Relaxed surfaces of Ba4Nb12O19 (Pmmm)

Miller indices refer to the conventional cell with roughly a = 4.2 Å, b = 4.2 Å, c = 53.0 Å. A slab's termination, or an adsorbate's site, needn't be the most stable one. Unless it was free, the lattice is the bulk crystal's, which may come from another functional.

A (001) slab with Ba2Nb2O6 beyond the crystal's formula (Ba14Nb38O63, net moment 0.1 μB), relaxed in r2SCAN:
115
Lattice="4.196 0 0 0 4.2033 0 0 0 101.6642" pbc="T T F"
O 0 0 7.933
Ba 2.098 2.102 8.068
O 2.098 0 9.904
O 0 2.102 9.904
Nb 0 0 9.98
Nb 2.098 0 12.03
Nb 0 2.102 12.03
O 2.098 2.102 12.02
Nb 0 0 14.012
O 2.098 0 14.14
O 0 2.102 14.14
Ba 2.098 2.102 16.083
O 0 0 16.168
Nb 0 0 18.132
O 2.098 0 18.133
O 0 2.102 18.133
O 0 0 20.097
Ba 2.098 2.102 20.183
O 2.098 0 22.126
O 0 2.102 22.126
Nb 0 0 22.248
Nb 2.098 0 24.238
Nb 0 2.102 24.238
O 2.098 2.102 24.238
Nb 0 0 26.227
O 2.098 0 26.35
O 0 2.102 26.349
Ba 2.098 2.102 28.292
O 0 0 28.38
Nb 0 0 30.343
O 2.098 0 30.343
O 0 2.102 30.343
O 0 0 32.307
Ba 2.098 2.102 32.394
O 2.098 0 34.337
O 0 2.102 34.337
Nb 0 0 34.46
Nb 2.098 0 36.448
Nb 0 2.102 36.448
O 2.098 2.102 36.449
Nb 0 0 38.438
O 2.098 0 38.56
O 0 2.102 38.56
Ba 2.098 2.102 40.5
O 0 0 40.591
Nb 0 0 42.55
O 2.098 0 42.553
O 0 2.102 42.552
O 0 0 44.516
Ba 2.098 2.102 44.595
O 0 2.102 46.531
O 2.098 0 46.552
Nb 0 0 46.68
Nb 0 2.102 48.604
O 2.098 2.102 48.598
Nb 2.098 0 48.685
Nb 0 0 50.832
O 0 2.102 50.832
Nb 2.098 2.102 50.832
Nb 2.098 0 52.979
Nb 0 2.102 53.06
O 2.098 2.102 53.067
Nb 0 0 54.984
O 2.098 0 55.112
O 0 2.102 55.133
O 0 0 57.148
Ba 2.098 2.102 57.069
Nb 0 0 59.114
O 2.098 0 59.112
O 0 2.102 59.112
O 0 0 61.074
Ba 2.098 2.102 61.164
O 2.098 0 63.104
O 0 2.102 63.104
Nb 0 0 63.227
Nb 2.098 0 65.216
Nb 0 2.102 65.216
O 2.098 2.102 65.215
Nb 0 0 67.204
O 2.098 0 67.327
O 0 2.102 67.327
Ba 2.098 2.102 69.27
O 0 0 69.357
Nb 0 0 71.321
O 2.098 0 71.321
O 0 2.102 71.321
O 0 0 73.285
Ba 2.098 2.102 73.372
O 2.098 0 75.315
O 0 2.102 75.315
Nb 0 0 75.437
Nb 2.098 0 77.426
Nb 0 2.102 77.426
O 2.098 2.102 77.427
Nb 0 0 79.416
O 2.098 0 79.538
O 0 2.102 79.538
Ba 2.098 2.102 81.481
O 0 0 81.567
Nb 0 0 83.532
O 2.098 0 83.531
O 0 2.102 83.531
O 0 0 85.496
Ba 2.098 2.102 85.581
O 2.098 0 87.524
O 0 2.102 87.524
Nb 0 0 87.652
Nb 2.098 0 89.635
Nb 0 2.102 89.635
O 2.098 2.102 89.644
Nb 0 0 91.684
O 2.098 0 91.76
O 0 2.102 91.76
Ba 2.098 2.102 93.596
O 0 0 93.731

A (001) slab with Ba4Nb4O12 beyond the crystal's formula (Ba16Nb40O69), relaxed in r2SCAN:
125
Lattice="4.196 0 0 0 4.2033 0 0 0 109.6553" pbc="T T F"
O 0 0 7.967
Ba 2.098 2.102 8.063
Nb 0 0 9.908
O 2.098 0 9.893
O 0 2.102 9.892
O 0 0 11.883
Ba 2.098 2.102 12.037
O 2.098 0 13.92
O 0 2.102 13.92
Nb 0 0 14.049
Nb 2.098 0 16.037
Nb 0 2.102 16.037
O 2.098 2.102 16.029
Nb 0 0 18.023
O 2.098 0 18.144
O 0 2.102 18.144
Ba 2.098 2.102 20.091
O 0 0 20.174
Nb 0 0 22.138
O 2.098 0 22.137
O 0 2.102 22.137
O 0 0 24.1
Ba 2.098 2.102 24.189
O 2.098 0 26.13
O 0 2.102 26.13
Nb 0 0 26.253
Nb 2.098 0 28.242
Nb 0 2.102 28.242
O 2.098 2.102 28.241
Nb 0 0 30.23
O 2.098 0 30.353
O 0 2.102 30.353
Ba 2.098 2.102 32.295
O 0 0 32.382
Nb 0 0 34.345
O 2.098 0 34.345
O 0 2.102 34.345
O 0 0 36.308
Ba 2.098 2.102 36.395
O 2.098 0 38.337
O 0 2.102 38.338
Nb 0 0 38.46
Nb 2.098 0 40.449
Nb 0 2.102 40.449
O 2.098 2.102 40.45
Nb 0 0 42.437
O 2.098 0 42.56
O 0 2.102 42.56
Ba 2.098 2.102 44.499
O 0 0 44.59
Nb 0 0 46.549
O 2.098 0 46.551
O 0 2.102 46.551
O 0 0 48.514
Ba 2.098 2.102 48.592
O 2.098 0 50.549
O 0 2.102 50.528
Nb 0 0 50.676
Nb 0 2.102 52.6
O 2.098 2.102 52.593
Nb 2.098 0 52.681
Nb 0 0 54.828
O 0 2.102 54.828
Nb 2.098 2.102 54.828
Nb 2.098 0 56.974
Nb 0 2.102 57.055
O 2.098 2.102 57.062
Nb 0 0 58.979
O 2.098 0 59.107
O 0 2.102 59.128
O 0 0 61.141
Ba 2.098 2.102 61.063
Nb 0 0 63.106
O 2.098 0 63.104
O 0 2.102 63.105
O 0 0 65.066
Ba 2.098 2.102 65.156
O 2.098 0 67.095
O 0 2.102 67.095
Nb 0 0 67.218
Nb 2.098 0 69.207
Nb 0 2.102 69.207
O 2.098 2.102 69.206
Nb 0 0 71.195
O 2.098 0 71.318
O 0 2.102 71.318
O 0 0 73.347
Ba 2.098 2.102 73.26
Nb 0 0 75.31
O 2.098 0 75.31
O 0 2.102 75.31
O 0 0 77.273
Ba 2.098 2.102 77.36
O 2.098 0 79.302
O 0 2.102 79.302
Nb 0 0 79.425
Nb 2.098 0 81.414
Nb 0 2.102 81.414
O 2.098 2.102 81.414
Nb 0 0 83.402
O 2.098 0 83.525
O 0 2.102 83.525
Ba 2.098 2.102 85.466
O 0 0 85.555
Nb 0 0 87.517
O 2.098 0 87.518
O 0 2.102 87.518
O 0 0 89.481
Ba 2.098 2.102 89.564
O 2.098 0 91.511
O 0 2.102 91.511
Nb 0 0 91.633
Nb 2.098 0 93.619
Nb 0 2.102 93.619
O 2.098 2.102 93.626
Nb 0 0 95.606
O 2.098 0 95.736
O 0 2.102 95.736
Ba 2.098 2.102 97.619
O 0 0 97.773
Nb 0 0 99.747
O 2.098 0 99.763
O 0 2.102 99.763
Ba 2.098 2.102 101.592
O 0 0 101.688

A (001) slab with Nb2O4 beyond the crystal's formula (Ba12Nb38O61, net moment 0.2 μB), relaxed in r2SCAN:
111
Lattice="4.196 0 0 0 4.2033 0 0 0 97.6075" pbc="T T F"
O 2.098 0 7.934
O 0 2.102 7.935
Nb 0 0 8.032
Nb 2.098 0 9.98
Nb 0 2.102 9.98
O 2.098 2.102 10.045
Nb 0 0 12.006
O 2.098 0 12.123
O 0 2.102 12.123
Ba 2.098 2.102 14.047
O 0 0 14.149
Nb 0 0 16.111
O 2.098 0 16.114
O 0 2.102 16.114
O 0 0 18.076
Ba 2.098 2.102 18.159
O 2.098 0 20.105
O 0 2.102 20.105
Nb 0 0 20.227
Nb 2.098 0 22.216
Nb 0 2.102 22.216
O 2.098 2.102 22.217
Nb 0 0 24.205
O 2.098 0 24.328
O 0 2.102 24.328
Ba 2.098 2.102 26.27
O 0 0 26.358
Nb 0 0 28.321
O 2.098 0 28.321
O 0 2.102 28.321
O 0 0 30.284
Ba 2.098 2.102 30.37
O 2.098 0 32.313
O 0 2.102 32.313
Nb 0 0 32.436
Nb 2.098 0 34.424
Nb 0 2.102 34.424
O 2.098 2.102 34.425
Nb 0 0 36.413
O 2.098 0 36.536
O 0 2.102 36.536
Ba 2.098 2.102 38.475
O 0 0 38.566
Nb 0 0 40.525
O 2.098 0 40.527
O 0 2.102 40.526
O 0 0 42.49
Ba 2.098 2.102 42.568
O 2.098 0 44.525
O 0 2.102 44.504
Nb 0 0 44.652
Nb 0 2.102 46.576
O 2.098 2.102 46.569
Nb 2.098 0 46.657
Nb 0 0 48.804
O 0 2.102 48.804
Nb 2.098 2.102 48.804
Nb 2.098 0 50.95
Nb 0 2.102 51.031
O 2.098 2.102 51.038
Nb 0 0 52.955
O 2.098 0 53.083
O 0 2.102 53.104
Ba 2.098 2.102 55.039
O 0 0 55.117
Nb 0 0 57.083
O 2.098 0 57.08
O 0 2.102 57.081
O 0 0 59.042
Ba 2.098 2.102 59.132
O 2.098 0 61.071
O 0 2.102 61.071
Nb 0 0 61.194
Nb 2.098 0 63.183
Nb 0 2.102 63.183
O 2.098 2.102 63.182
Nb 0 0 65.171
O 2.098 0 65.294
O 0 2.102 65.294
Ba 2.098 2.102 67.237
O 0 0 67.324
Nb 0 0 69.287
O 2.098 0 69.287
O 0 2.102 69.287
O 0 0 71.25
Ba 2.098 2.102 71.338
O 2.098 0 73.279
O 0 2.102 73.279
Nb 0 0 73.402
Nb 2.098 0 75.391
Nb 0 2.102 75.391
O 2.098 2.102 75.391
Nb 0 0 77.38
O 2.098 0 77.502
O 0 2.102 77.502
Ba 2.098 2.102 79.448
O 0 0 79.531
Nb 0 0 81.496
O 2.098 0 81.493
O 0 2.102 81.493
O 0 0 83.458
Ba 2.098 2.102 83.56
O 2.098 0 85.484
O 0 2.102 85.484
Nb 0 0 85.602
Nb 2.098 0 87.627
Nb 0 2.102 87.627
O 2.098 2.102 87.563
Nb 0 0 89.575
O 2.098 0 89.673
O 0 2.102 89.672
